Relaxed crystal structures

Sc4AsSe2 (Cmcm), relaxed in r2SCAN:
{"group": "Cmcm", "cell": {"a": 3.766, "b": 12.347, "c": 12.634}, "sites": [["Sc", "4a", 0, 0, 0], ["Sc", "4c", 0, 0.4461, 0.25], ["Sc", "8f", 0, 0.2798, 0.6282], ["As", "4c", 0, 0.1022, 0.25], ["Se", "8f", 0, 0.361, 0.0628]]}

Sc4ZrN4 (I4/m), relaxed in r2SCAN:
{"group": "I4/m", "cell": {"a": 7.193, "c": 4.499}, "sites": [["Sc", "8h", 0.1865, 0.3908, 0], ["Zr", "2a", 0, 0, 0], ["N", "8h", 0.0983, 0.7033, 0]]}

Sc4ZrN4 (I4/m), relaxed in PBEsol:
{"group": "I4/m", "cell": {"a": 7.132, "c": 4.473}, "sites": [["Sc", "8h", 0.187, 0.3913, 0], ["Zr", "2a", 0, 0, 0], ["N", "8h", 0.0984, 0.703, 0]]}

Sc3PdGa3 (C2/m), relaxed in r2SCAN:
{"group": "C2/m", "cell": {"a": 10.135, "b": 4.126, "c": 13.443, "beta": 108.92}, "sites": [["Sc", "4i", 0.0281, 0, 0.38], ["Sc", "4i", 0.105, 0, 0.9255], ["Sc", "4i", 0.2305, 0, 0.2287], ["Pd", "4i", 0.2601, 0, 0.6128], ["Ga", "4i", 0.3682, 0, 0.4585], ["Ga", "4i", 0.3872, 0, 0.9245], ["Ga", "4i", 0.4833, 0, 0.7718]]}

Sc4GeSe3 (Pm-3m), relaxed in r2SCAN:
{"group": "Pm-3m", "cell": {"a": 5.47}, "sites": [["Ge", "1a", 0, 0, 0], ["Se", "3c", 0, 0.5, 0.5], ["Sc", "3d", 0.5, 0, 0], ["Sc", "1b", 0.5, 0.5, 0.5]]}

CaSc3AsSe3 (Pm-3m), relaxed in r2SCAN:
{"group": "Pm-3m", "cell": {"a": 5.564}, "sites": [["As", "1a", 0, 0, 0], ["Se", "3c", 0, 0.5, 0.5], ["Sc", "3d", 0.5, 0, 0], ["Ca", "1b", 0.5, 0.5, 0.5]]}

CaSc3AsSe3 (Pm-3m), relaxed in PBEsol:
{"group": "Pm-3m", "cell": {"a": 5.496}, "sites": [["As", "1a", 0, 0, 0], ["Se", "3c", 0, 0.5, 0.5], ["Sc", "3d", 0.5, 0, 0], ["Ca", "1b", 0.5, 0.5, 0.5]]}
